Relaxed structures from a DFT study of a free-standing (100) film of 8 cation layers cut from rock salt (Fm-3m) MgO; 2×2 cell, with 1 × (O replaced by 2 F) on each face per 35 Å² cell

They can include metastable forms, forms that only their symmetry keeps from distorting, and reference structures, such as a clean host or a free molecule. Many lattices were held, and may come from another functional. Learned potentials proposed many of the starting structures, and made any amorphous part.

A film (4 F, 32 Mg and 30 O atoms), relaxed in r2SCAN+rVV10:
66
Lattice="5.9211 0 0 0 5.9211 0 0 0 32" pbc="T T F"
F 1.739 0.014 7.014
Mg 1.405 1.455 8.395
Mg 1.405 4.496 8.395
O 0.012 2.975 8.578
O 2.97 2.975 8.57
O 5.797 0.015 8.723
Mg 4.49 1.554 8.711
Mg 4.49 4.396 8.71
F 3.121 0.015 8.89
Mg 0.015 0.014 10.741
O 1.496 1.482 10.723
Mg 0.045 2.975 10.737
Mg 2.93 2.975 10.71
O 1.497 4.468 10.723
O 4.438 1.517 10.768
O 4.438 4.433 10.768
Mg 2.958 0.014 10.855
O 0.007 0.013 12.848
O 2.967 0.014 12.872
Mg 1.483 1.499 12.855
Mg 4.452 1.508 12.851
O 0.015 2.974 12.851
O 2.958 2.974 12.854
Mg 1.483 4.449 12.854
Mg 4.451 4.44 12.851
Mg 0.005 0.012 14.948
O 4.449 1.495 14.949
O 4.448 4.452 14.95
Mg 2.968 0.013 14.954
O 1.485 1.493 14.953
Mg 0.008 2.974 14.954
Mg 2.965 2.973 14.95
O 1.486 4.454 14.953
O 0.004 0.013 17.047
O 2.969 0.015 17.05
Mg 1.485 1.493 17.05
Mg 4.449 1.494 17.045
O 0.005 2.974 17.048
O 2.968 2.972 17.05
Mg 1.487 4.454 17.046
Mg 4.447 4.453 17.051
Mg 0.003 0.019 19.145
Mg 2.972 0.028 19.149
O 1.478 1.494 19.146
O 4.456 1.494 19.149
Mg 0.003 2.969 19.146
Mg 2.971 2.96 19.149
O 1.487 4.455 19.128
O 4.448 4.455 19.152
Mg 1.478 4.456 21.145
O 2.958 0.038 21.233
O 2.958 2.954 21.233
O 0.016 0.003 21.277
Mg 1.45 1.496 21.29
Mg 4.486 1.496 21.263
O 0.016 2.989 21.276
Mg 4.456 4.456 21.259
F 1.64 4.456 23.11
Mg 3.01 0.076 23.29
Mg 3.01 2.917 23.29
O 4.316 4.457 23.277
O 1.49 1.497 23.431
O 4.453 1.497 23.421
Mg 5.846 3.019 23.605
Mg 5.846 5.899 23.604
F 0.259 4.462 24.986
